Relaxed surfaces of Ir2ZrSi (Cmcm)

Miller indices refer to the conventional cell with roughly a = 3.8 Å, b = 9.7 Å, c = 7.0 Å. A slab's termination, or an adsorbate's site, needn't be the most stable one. Unless it was free, the lattice is the bulk crystal's, which may come from another functional.

A (100) slab (20 Ir, 10 Si and 10 Zr atoms), relaxed in RPBE:
40
Lattice="6.9804 0 0 0 9.7284 0 0 0 22.5255" pbc="T T F"
Si 1.745 2.615 7.333
Si 5.235 7.114 7.333
Ir 3.803 1.257 7.613
Ir 6.667 1.257 7.613
Ir 0.313 8.471 7.613
Ir 3.177 8.471 7.613
Zr 5.235 4.306 7.704
Zr 1.745 5.422 7.704
Ir 0.313 3.517 9.284
Ir 3.178 3.517 9.284
Ir 3.803 6.212 9.284
Ir 6.668 6.212 9.284
Zr 1.745 0.64 9.412
Si 5.235 2.127 9.384
Si 1.745 7.601 9.384
Zr 5.235 9.088 9.412
Ir 3.813 1.388 11.263
Ir 6.658 1.388 11.263
Si 1.745 2.739 11.263
Zr 5.235 4.277 11.263
Zr 1.745 5.451 11.263
Si 5.235 6.99 11.263
Ir 0.323 8.34 11.263
Ir 3.167 8.34 11.263
Zr 1.745 0.64 13.114
Si 5.235 2.127 13.141
Si 1.745 7.601 13.141
Zr 5.235 9.088 13.114
Ir 0.313 3.517 13.242
Ir 3.178 3.517 13.242
Ir 3.803 6.212 13.242
Ir 6.668 6.212 13.242
Zr 5.235 4.306 14.821
Zr 1.745 5.422 14.821
Ir 3.803 1.257 14.913
Ir 6.667 1.257 14.913
Ir 0.313 8.471 14.913
Ir 3.177 8.471 14.913
Si 1.745 2.615 15.192
Si 5.235 7.114 15.192

A (100) slab with H added as an adsorbate (1 H, 20 Ir, 10 Si and 10 Zr atoms), relaxed in RPBE with the first 24 atoms held:
41
Lattice="6.9804 0 0 0 9.7284 0 0 0 22.5255" pbc="T T F"
Si 1.745 2.615 6.083
Si 5.235 7.114 6.083
Ir 3.803 1.257 6.363
Ir 6.667 1.257 6.363
Ir 0.313 8.471 6.363
Ir 3.177 8.471 6.363
Zr 5.235 4.306 6.454
Zr 1.745 5.422 6.454
Ir 0.313 3.517 8.034
Ir 3.178 3.517 8.034
Ir 3.803 6.212 8.034
Ir 6.668 6.212 8.034
Si 5.235 2.127 8.134
Si 1.745 7.601 8.134
Zr 1.745 0.64 8.162
Zr 5.235 9.088 8.162
Ir 3.813 1.388 10.013
Ir 6.658 1.388 10.013
Si 1.745 2.739 10.013
Zr 5.235 4.277 10.013
Zr 1.745 5.451 10.013
Si 5.235 6.99 10.013
Ir 0.323 8.34 10.013
Ir 3.167 8.34 10.013
Zr 1.743 0.644 11.864
Si 5.229 2.128 11.885
Si 1.753 7.601 11.885
Zr 5.236 9.084 11.865
Ir 0.334 3.515 11.996
Ir 3.197 3.521 11.984
Ir 3.786 6.208 11.981
Ir 6.65 6.214 11.997
Zr 5.24 4.286 13.577
Zr 1.744 5.444 13.578
Ir 3.777 1.248 13.668
Ir 6.698 1.317 13.67
Ir 0.284 8.408 13.675
Ir 3.203 8.477 13.669
Si 1.772 2.649 13.941
Si 5.209 7.08 13.94
H 0.001 0 14.853

A (100) slab with H added as an adsorbate (1 H, 20 Ir, 10 Si and 10 Zr atoms), relaxed in RPBE with the first 24 atoms held:
41
Lattice="6.9804 0 0 0 9.7284 0 0 0 22.5255" pbc="T T F"
Si 1.745 2.615 6.083
Si 5.235 7.114 6.083
Ir 3.803 1.257 6.363
Ir 6.667 1.257 6.363
Ir 0.313 8.471 6.363
Ir 3.177 8.471 6.363
Zr 5.235 4.306 6.454
Zr 1.745 5.422 6.454
Ir 0.313 3.517 8.034
Ir 3.178 3.517 8.034
Ir 3.803 6.212 8.034
Ir 6.668 6.212 8.034
Si 5.235 2.127 8.134
Si 1.745 7.601 8.134
Zr 1.745 0.64 8.162
Zr 5.235 9.088 8.162
Ir 3.813 1.388 10.013
Ir 6.658 1.388 10.013
Si 1.745 2.739 10.013
Zr 5.235 4.277 10.013
Zr 1.745 5.451 10.013
Si 5.235 6.99 10.013
Ir 0.323 8.34 10.013
Ir 3.167 8.34 10.013
Zr 5.235 9.084 11.848
Zr 1.745 0.624 11.852
Si 5.235 2.134 11.892
Si 1.745 7.598 11.886
Ir 0.317 3.506 12.021
Ir 3.173 3.506 12.021
Ir 3.803 6.207 11.989
Ir 6.668 6.207 11.989
Zr 5.235 4.319 13.569
Zr 1.745 5.434 13.584
Ir 3.818 1.253 13.673
Ir 6.653 1.253 13.673
Ir 0.302 8.468 13.653
Ir 3.189 8.468 13.653
Si 1.745 2.591 13.873
Si 5.235 7.116 13.943
H 1.745 3.765 14.996

A (100) slab with OH added as an adsorbate (1 H, 20 Ir, 1 O, 10 Si and 10 Zr atoms), relaxed in RPBE with the first 24 atoms held:
42
Lattice="6.9804 0 0 0 9.7284 0 0 0 22.5255" pbc="T T F"
Si 1.745 2.615 6.083
Si 5.235 7.114 6.083
Ir 3.803 1.257 6.363
Ir 6.667 1.257 6.363
Ir 0.313 8.471 6.363
Ir 3.177 8.471 6.363
Zr 5.235 4.306 6.454
Zr 1.745 5.422 6.454
Ir 0.313 3.517 8.034
Ir 3.178 3.517 8.034
Ir 3.803 6.212 8.034
Ir 6.668 6.212 8.034
Si 5.235 2.127 8.134
Si 1.745 7.601 8.134
Zr 1.745 0.64 8.162
Zr 5.235 9.088 8.162
Ir 3.813 1.388 10.013
Ir 6.658 1.388 10.013
Si 1.745 2.739 10.013
Zr 5.235 4.277 10.013
Zr 1.745 5.451 10.013
Si 5.235 6.99 10.013
Ir 0.323 8.34 10.013
Ir 3.167 8.34 10.013
Zr 1.755 0.595 11.811
Zr 5.226 9.142 11.808
Si 5.222 2.184 11.909
Ir 0.317 3.52 11.929
Si 1.762 7.547 11.915
Ir 3.174 3.526 12.022
Ir 3.805 6.2 12.032
Ir 6.66 6.213 11.96
Ir 6.716 1.273 13.624
Ir 0.265 8.475 13.618
Ir 3.83 1.238 13.656
Zr 5.407 4.363 13.657
Zr 1.542 5.358 13.672
Ir 3.164 8.494 13.658
Si 1.809 2.522 13.86
Si 5.186 7.224 13.859
O 6.958 4.818 15.199
H 0.218 4.057 15.757

A (100) slab with OH added as an adsorbate (1 H, 20 Ir, 1 O, 10 Si and 10 Zr atoms), relaxed in RPBE with the first 24 atoms held:
42
Lattice="6.9804 0 0 0 9.7284 0 0 0 22.5255" pbc="T T F"
Si 1.745 2.615 6.083
Si 5.235 7.114 6.083
Ir 3.803 1.257 6.363
Ir 6.667 1.257 6.363
Ir 0.313 8.471 6.363
Ir 3.177 8.471 6.363
Zr 5.235 4.306 6.454
Zr 1.745 5.422 6.454
Ir 0.313 3.517 8.034
Ir 3.178 3.517 8.034
Ir 3.803 6.212 8.034
Ir 6.668 6.212 8.034
Si 5.235 2.127 8.134
Si 1.745 7.601 8.134
Zr 1.745 0.64 8.162
Zr 5.235 9.088 8.162
Ir 3.813 1.388 10.013
Ir 6.658 1.388 10.013
Si 1.745 2.739 10.013
Zr 5.235 4.277 10.013
Zr 1.745 5.451 10.013
Si 5.235 6.99 10.013
Ir 0.323 8.34 10.013
Ir 3.167 8.34 10.013
Zr 1.744 0.647 11.843
Zr 5.237 9.113 11.843
Si 5.234 2.134 11.884
Si 1.753 7.593 11.893
Ir 0.308 3.524 11.983
Ir 3.17 3.513 11.983
Ir 3.812 6.217 12.032
Ir 6.652 6.23 12.048
Zr 5.229 4.292 13.578
Zr 1.739 5.403 13.559
Ir 3.792 1.256 13.65
Ir 6.687 1.271 13.652
Ir 0.343 8.493 13.664
Ir 3.185 8.474 13.686
Si 1.752 2.611 13.937
Si 5.254 7.193 13.893
O 5.336 5.906 15.21
H 4.673 6.062 15.906

A (100) slab with OH added as an adsorbate (1 H, 20 Ir, 1 O, 10 Si and 10 Zr atoms), relaxed in RPBE with the first 24 atoms held:
42
Lattice="6.9804 0 0 0 9.7284 0 0 0 22.5255" pbc="T T F"
Si 1.745 2.615 6.083
Si 5.235 7.114 6.083
Ir 3.803 1.257 6.363
Ir 6.667 1.257 6.363
Ir 0.313 8.471 6.363
Ir 3.177 8.471 6.363
Zr 5.235 4.306 6.454
Zr 1.745 5.422 6.454
Ir 0.313 3.517 8.034
Ir 3.178 3.517 8.034
Ir 3.803 6.212 8.034
Ir 6.668 6.212 8.034
Si 5.235 2.127 8.134
Si 1.745 7.601 8.134
Zr 1.745 0.64 8.162
Zr 5.235 9.088 8.162
Ir 3.813 1.388 10.013
Ir 6.658 1.388 10.013
Si 1.745 2.739 10.013
Zr 5.235 4.277 10.013
Zr 1.745 5.451 10.013
Si 5.235 6.99 10.013
Ir 0.323 8.34 10.013
Ir 3.167 8.34 10.013
Zr 1.745 0.589 11.807
Zr 5.235 9.108 11.839
Si 5.235 2.143 11.905
Si 1.744 7.559 11.896
Ir 0.307 3.524 12.001
Ir 3.183 3.523 12.003
Ir 3.81 6.217 11.987
Ir 6.659 6.217 11.988
Zr 5.236 4.341 13.577
Ir 0.288 8.491 13.623
Ir 3.2 8.491 13.623
Ir 3.791 1.264 13.663
Ir 6.68 1.265 13.663
Zr 1.743 5.443 13.688
Si 1.745 2.511 13.831
Si 5.234 7.147 13.908
O 1.725 5.428 15.654
H 1.732 5.892 16.5
